Relaxed surfaces of Pm3CO2 (C2/c)

Miller indices refer to the conventional cell with roughly a = 6.2 Å, b = 10.8 Å, c = 6.3 Å, beta = 109.7°. A slab's termination, or an adsorbate's site, needn't be the most stable one. Unless it was free, the lattice is the bulk crystal's, which may come from another functional.

A (131) slab (8 C, 16 O and 24 Pm atoms), relaxed in r2SCAN:
48
Lattice="8.0601 0 0 -3.2664 9.6595 0 0 0 23.1893" pbc="T T F"
O 0.715 1.588 7.837
C 5.625 3.194 7.847
Pm -0.015 4.051 7.835
Pm 4.782 5.614 7.828
O 4.047 0.028 7.893
Pm 6.428 0.866 7.887
Pm 3.224 2.455 7.85
C 2.415 4.844 7.881
O -0.79 6.485 7.898
Pm 1.602 7.243 7.878
O 4.047 8.082 7.887
Pm -1.645 8.873 7.908
O 6.481 0.865 10.236
O 3.229 2.45 10.247
O -0.033 4.045 10.228
O 4.787 5.633 10.215
Pm 5.631 3.26 10.322
Pm 2.389 4.862 10.311
Pm -0.817 6.493 10.349
C 1.581 7.264 10.288
Pm 4.006 8.072 10.344
C -1.634 8.887 10.257
Pm 4.026 0.003 10.362
Pm 0.829 1.623 10.351
Pm 6.465 0.865 12.827
Pm 3.219 2.456 12.846
Pm -0.019 4.034 12.84
Pm -1.664 8.905 12.838
C 0.799 1.641 12.932
C 5.643 3.263 12.901
Pm 4.836 5.666 12.878
Pm 1.594 7.268 12.867
O 3.995 8.078 12.942
O 4.01 0.003 12.954
O 2.437 4.895 12.975
O -0.802 6.482 12.962
Pm 4.063 0.002 15.303
O 6.444 0.84 15.296
Pm 0.81 1.655 15.282
O 3.178 2.446 15.303
Pm 5.622 3.285 15.312
O -0.046 4.042 15.291
C 4.81 5.683 15.309
C 1.6 7.333 15.342
Pm 4.001 8.072 15.339
Pm 2.443 4.914 15.362
Pm -0.821 6.476 15.354
O -1.551 8.94 15.352

A (10-1) slab (8 C, 16 O and 24 Pm atoms), relaxed in r2SCAN:
48
Lattice="7.1888 0 0 0 10.8132 0 0 0 23.1707" pbc="T T F"
O 4.465 0.917 7.828
Pm 2.694 2.722 7.835
Pm 6.289 2.685 7.835
O 0.871 4.489 7.828
C 0.955 0.858 7.858
C 4.55 4.548 7.858
Pm 2.732 6.3 7.858
Pm 6.262 6.254 7.863
O 4.532 8.002 7.877
O 0.938 8.218 7.877
Pm 6.327 9.92 7.858
Pm 2.667 9.966 7.863
O 6.285 2.654 10.229
O 2.69 2.752 10.229
O 6.291 6.305 10.214
O 2.697 9.915 10.214
Pm 0.879 0.901 10.319
Pm 4.498 0.889 10.343
Pm 0.904 4.518 10.343
Pm 4.473 4.505 10.319
C 2.688 6.288 10.265
Pm 0.892 8.108 10.333
Pm 4.486 8.112 10.333
C 6.282 9.932 10.265
Pm 2.671 2.706 12.838
Pm 6.266 2.701 12.838
Pm 2.659 6.296 12.828
Pm 6.254 9.924 12.828
C 4.47 0.881 12.905
C 0.876 4.526 12.905
Pm 6.279 6.308 12.852
O 0.873 8.061 12.942
O 4.468 8.159 12.942
Pm 2.685 9.912 12.852
O 0.867 0.898 12.956
O 4.461 4.509 12.956
Pm 0.896 0.847 15.308
Pm 4.425 0.893 15.313
O 2.626 2.595 15.293
O 6.22 2.811 15.293
Pm 0.831 4.513 15.313
Pm 4.491 4.559 15.308
O 2.693 6.324 15.342
C 6.202 6.265 15.313
Pm 0.869 8.092 15.335
Pm 4.464 8.128 15.335
O 6.287 9.896 15.342
C 2.608 9.955 15.313

A (100) slab (8 C, 16 O and 24 Pm atoms), relaxed in r2SCAN:
48
Lattice="6.2559 0 0 0 10.8132 0 0 0 27.1972" pbc="T T F"
Pm 1.588 1.013 7.927
Pm 4.808 9.864 7.87
Pm 1.619 8.044 7.958
C 2.631 9.898 9.065
C 5.836 0.713 9.168
O 5.892 8.254 9.225
O 2.453 2.499 9.447
O 2.508 6.547 9.378
O 5.661 4.51 9.628
Pm 3.513 4.57 10.379
Pm 0.406 2.763 10.607
Pm 0.393 6.248 10.633
Pm 3.702 0.9 10.663
Pm 3.663 8.138 10.748
Pm 0.589 9.937 10.753
O 4.642 2.714 12.086
C 1.525 4.502 12.124
C 4.637 6.335 12.134
O 1.617 0.867 12.166
O 1.584 8.088 12.165
O 4.733 9.914 12.168
Pm 2.583 2.676 13.536
Pm 5.662 4.501 13.519
Pm 2.568 6.264 13.522
Pm 5.757 0.857 13.675
Pm 5.742 8.082 13.662
Pm 2.663 9.908 13.678
O 0.485 2.681 15.032
O 3.592 4.507 15.029
O 0.452 6.274 15.031
C 3.688 0.928 15.064
O 3.683 8.121 15.111
C 0.544 9.908 15.073
Pm 4.661 2.731 16.449
Pm 1.48 4.531 16.444
Pm 4.623 6.307 16.534
Pm 1.676 0.842 16.564
Pm 1.663 8.17 16.59
Pm 4.812 9.976 16.818
O 2.663 9.917 17.569
O 5.817 1.14 17.819
O 5.872 7.905 17.75
O 2.433 2.848 17.973
C 2.489 6.119 18.029
C 5.694 4.491 18.132
Pm 0.45 2.637 19.239
Pm 3.517 4.458 19.327
Pm 0.481 6.419 19.271

A (110) slab (4 C, 8 O and 12 Pm atoms), relaxed in r2SCAN with the first 10 atoms held:
24
Lattice="6.2373 0 0 1.0481 6.1675 0 0 0 25.3349" pbc="T T F"
Pm 0.541 1.491 10.752
C 4.69 2.902 11.174
Pm 2.654 4.318 11.602
O 6.744 5.726 12.015
Pm 3.661 0.974 12.444
O 1.577 2.371 12.891
Pm 5.752 3.778 13.328
O 3.689 5.185 13.764
Pm 0.557 0.415 14.212
O 4.76 1.83 14.64
O 4.341 4.031 8.043
Pm 2.515 5.293 8.324
O 5.737 0.552 8.877
Pm 3.838 2.028 9.044
O 1.661 3.562 9.569
Pm 5.664 4.811 9.769
C 2.561 0.067 10.211
Pm 2.589 3.173 15.069
C 6.829 4.576 15.623
Pm 4.696 6.047 15.806
C 1.498 1.181 16.311
Pm 5.694 2.761 16.715
O 3.703 4.253 16.859
Pm 1.89 5.466 17.554
